Relaxed structures: Pm-3m TbMg(110) on F-43m AlP(110)

2 cells of TbMg(110) on 2 of AlP(110), with [1-1-1] along [1-1-2]; the film is strained by +2.0% and +2.0% in the plane and −0.8% along its normal. The learned potential PET-MAD placed the film on the substrate, for up to three pairs of terminations. DFT then relaxed up to 6 Å on each side of the interface, with the rest of the substrate held and the rest of the film rigid, and the same atoms of each slab alone.

The interface (20 Al, 10 Mg, 20 P and 10 Tb atoms), relaxed in r2SCAN+rVV10:
60
Lattice="3.8633 5.4636 0 -3.8633 5.4636 0 0 0 44.8" pbc="T T F"
P -0.005 1.223 7.277
P -0.005 6.686 7.277
Al -1.936 7.79 7.885
Al 1.927 7.79 7.885
Al -0.001 0.003 9.3
Al -0.001 5.466 9.3
P -1.934 4.099 9.394
P 1.93 4.099 9.394
P 0 1.342 11.293
P 0 6.806 11.293
Al -1.93 8.181 11.332
Al 1.933 8.181 11.332
Al 0 0 13.24
P -1.932 4.098 13.24
P 1.932 4.098 13.24
Al 0 5.464 13.24
P 0 1.366 15.171
Al -1.932 2.732 15.171
Al 1.932 2.732 15.171
P 0 6.83 15.171
Al 0 0 17.103
P -1.932 4.098 17.103
P 1.932 4.098 17.103
Al 0 5.464 17.103
P 0 1.366 19.035
Al -1.932 2.732 19.035
Al 1.932 2.732 19.035
P 0 6.83 19.035
P -1.931 4.096 20.973
P 1.932 4.096 20.973
Al 0 5.46 20.963
Al 0 10.923 20.963
P 0.001 1.372 22.895
Al -1.931 2.739 22.91
Al 1.932 2.739 22.91
P 0.001 6.836 22.895
Al 0.001 0.137 24.911
P -1.931 4.029 24.9
P 1.932 4.029 24.9
Al 0.001 5.599 24.91
Tb 0.001 2.843 26.713
Tb 0.001 8.306 26.709
Mg -1.931 5.628 27.085
Mg 1.932 5.628 27.085
Mg -1.935 2.931 29.453
Mg 1.937 2.931 29.452
Tb 0 0.203 29.653
Tb 0 5.658 29.654
Tb 0.001 2.932 32.21
Mg -1.931 5.663 32.21
Mg 1.933 5.663 32.21
Tb 0.001 8.395 32.21
Mg -1.931 2.932 34.82
Mg 1.933 2.932 34.82
Tb -0.004 0.198 34.907
Tb -0.004 5.662 34.907
Tb -0.001 2.921 37.387
Tb -0.001 8.385 37.387
Mg -1.933 5.655 37.553
Mg 1.931 5.655 37.553

The strained slab of Pm-3m TbMg(110) alone (10 Mg and 10 Tb atoms), relaxed in r2SCAN+rVV10:
20
Lattice="3.8633 5.4636 0 -3.8633 5.4636 0 0 0 24" pbc="T T F"
Mg -1.929 5.652 6.66
Mg 1.934 5.652 6.66
Tb 0.003 2.92 6.867
Tb 0.003 8.383 6.867
Tb 0.002 0.192 9.296
Tb 0.002 5.656 9.296
Mg -1.929 2.924 9.403
Mg 1.934 2.924 9.403
Tb 0.003 2.925 12.002
Mg -1.928 5.657 12.002
Mg 1.935 5.657 12.002
Tb 0.003 8.389 12.002
Mg -1.928 2.926 14.611
Mg 1.935 2.926 14.611
Tb -0.001 0.192 14.699
Tb -0.001 5.656 14.699
Tb 0.002 2.915 17.178
Tb 0.002 8.379 17.178
Mg -1.93 5.649 17.344
Mg 1.933 5.649 17.344
